Relaxed structures: P63/mmc Zr(0001) on I4/mmm Y2BiO2(001)

5 cells of Zr(0001) on 3 of Y2BiO2(001), with [1-100] along [1-10]; the film is strained by +1.1% and −2.7% in the plane and +0.5% along its normal. The learned potential PET-MAD placed the film on the substrate, for up to three pairs of terminations. DFT then relaxed up to 6 Å on each side of the interface, with the rest of the substrate held and the rest of the film rigid, and the same atoms of each slab alone.

The interface (Bi6O12Y12Zr25), relaxed in r2SCAN+rVV10:
55
Lattice="3.8552 3.8552 0 -7.7103 3.8552 0 0 0 38.4" pbc="T T F"
Y -1.931 1.931 7.556
Y 1.924 1.932 7.556
Y -1.931 5.787 7.556
O -3.859 1.931 8.524
O -0.004 1.931 8.524
O -5.784 3.858 8.527
O -1.929 3.858 8.527
O 1.926 3.858 8.527
O -3.859 5.787 8.524
Y -3.86 3.856 9.752
Y -0.005 3.856 9.752
Y 3.85 3.856 9.752
Bi -1.928 1.928 11.814
Bi 1.928 1.928 11.814
Bi -1.928 5.783 11.814
Y -3.863 3.855 13.984
Y -0.002 3.861 13.984
Y 3.848 3.854 13.984
O -0.004 1.929 15.078
O -5.786 3.857 15.096
O -1.934 3.859 15.077
O 1.92 3.853 15.114
O -3.861 5.786 15.094
O -0.008 5.784 15.117
Y -1.926 1.936 16.177
Y 1.92 1.92 16.195
Y -1.943 5.784 16.193
Bi 0.065 0.094 18.309
Bi -0.206 3.664 18.326
Bi -3.752 3.983 18.329
Zr -5.39 3.196 20.619
Zr 1.079 4.891 20.592
Zr -4.494 6.176 20.637
Zr 0.255 1.823 20.815
Zr -2.016 4.097 20.842
Zr -3.51 2.682 23.142
Zr 2.729 4.175 23.158
Zr -0.316 3.485 23.271
Zr -5.681 4.974 23.278
Zr -2.698 5.85 23.291
Zr 0.247 1.771 25.851
Zr -5.15 3.313 25.851
Zr -2.066 4.084 25.851
Zr 1.019 4.855 25.851
Zr -4.379 6.397 25.851
Zr -3.399 2.754 28.464
Zr -0.315 3.525 28.464
Zr 2.769 4.296 28.464
Zr -5.713 5.067 28.464
Zr -2.628 5.838 28.464
Zr 0.242 1.79 30.899
Zr -5.155 3.333 30.899
Zr -2.071 4.104 30.899
Zr 1.013 4.875 30.899
Zr -4.384 6.417 30.899

The strained slab of P63/mmc Zr(0001) alone (Zr25), relaxed in r2SCAN+rVV10:
25
Lattice="3.8552 3.8552 0 -7.7103 3.8552 0 0 0 24" pbc="T T F"
Zr 0.177 1.693 6.919
Zr -5.218 3.232 6.92
Zr -2.138 4.008 6.922
Zr 0.952 4.781 6.925
Zr -4.444 6.323 6.925
Zr -3.506 2.65 9.355
Zr -0.421 3.418 9.351
Zr 2.664 4.191 9.356
Zr -5.818 4.961 9.35
Zr -2.732 5.732 9.355
Zr 0.183 1.711 12.005
Zr -5.215 3.253 12.005
Zr -2.13 4.024 12.005
Zr 0.954 4.795 12.005
Zr -4.444 6.337 12.005
Zr -3.464 2.693 14.619
Zr -0.38 3.464 14.619
Zr 2.704 4.235 14.619
Zr -5.777 5.006 14.619
Zr -2.693 5.777 14.619
Zr 0.177 1.73 17.053
Zr -5.22 3.272 17.053
Zr -2.136 4.043 17.053
Zr 0.948 4.814 17.053
Zr -4.449 6.356 17.053

The interface (Bi6O12Y12Zr25), relaxed in r2SCAN+rVV10:
55
Lattice="3.8552 3.8552 0 -7.7103 3.8552 0 0 0 38.4" pbc="T T F"
Bi -3.863 3.854 6.906
Bi -0.008 3.854 6.906
Bi 3.848 3.854 6.906
Y -1.938 1.928 9.37
Y 1.917 1.928 9.37
Y -1.938 5.783 9.37
O -0.008 1.929 10.49
O -5.791 3.856 10.49
O -1.936 3.856 10.49
O 1.919 3.856 10.49
O -3.864 5.784 10.49
O -0.008 5.784 10.49
Y -3.866 3.858 11.577
Y -0.01 3.858 11.577
Y 3.845 3.858 11.577
Bi -1.928 1.928 13.787
Bi 1.928 1.928 13.787
Bi -1.928 5.783 13.787
Y -0.001 0.001 15.987
Y -3.859 3.859 15.987
Y 0 3.859 15.984
O -3.858 1.933 17.129
O -0.002 1.932 17.111
O -5.788 3.859 17.129
O -1.927 3.857 17.112
O 1.928 3.857 17.132
O -3.856 5.782 17.127
Y -1.926 1.935 18.169
Y 1.921 1.932 18.171
Y -1.928 5.78 18.171
Zr -3.982 2.192 21.365
Zr -0.879 2.99 21.36
Zr 2.179 3.744 21.369
Zr -6.326 4.473 21.399
Zr -3.253 5.252 21.396
Zr -2.251 1.619 23.861
Zr 0.826 2.384 23.864
Zr -4.572 3.906 23.88
Zr -1.479 4.697 23.866
Zr -3.813 6.998 23.879
Zr -3.969 2.215 26.493
Zr -0.885 2.986 26.493
Zr 2.2 3.757 26.493
Zr -6.282 4.528 26.493
Zr -3.198 5.299 26.493
Zr -2.218 1.655 29.106
Zr 0.866 2.426 29.106
Zr -4.531 3.968 29.106
Zr -1.447 4.739 29.106
Zr -3.76 7.052 29.106
Zr -3.974 2.234 31.541
Zr -0.89 3.005 31.541
Zr 2.194 3.776 31.541
Zr -6.287 4.547 31.541
Zr -3.203 5.318 31.541
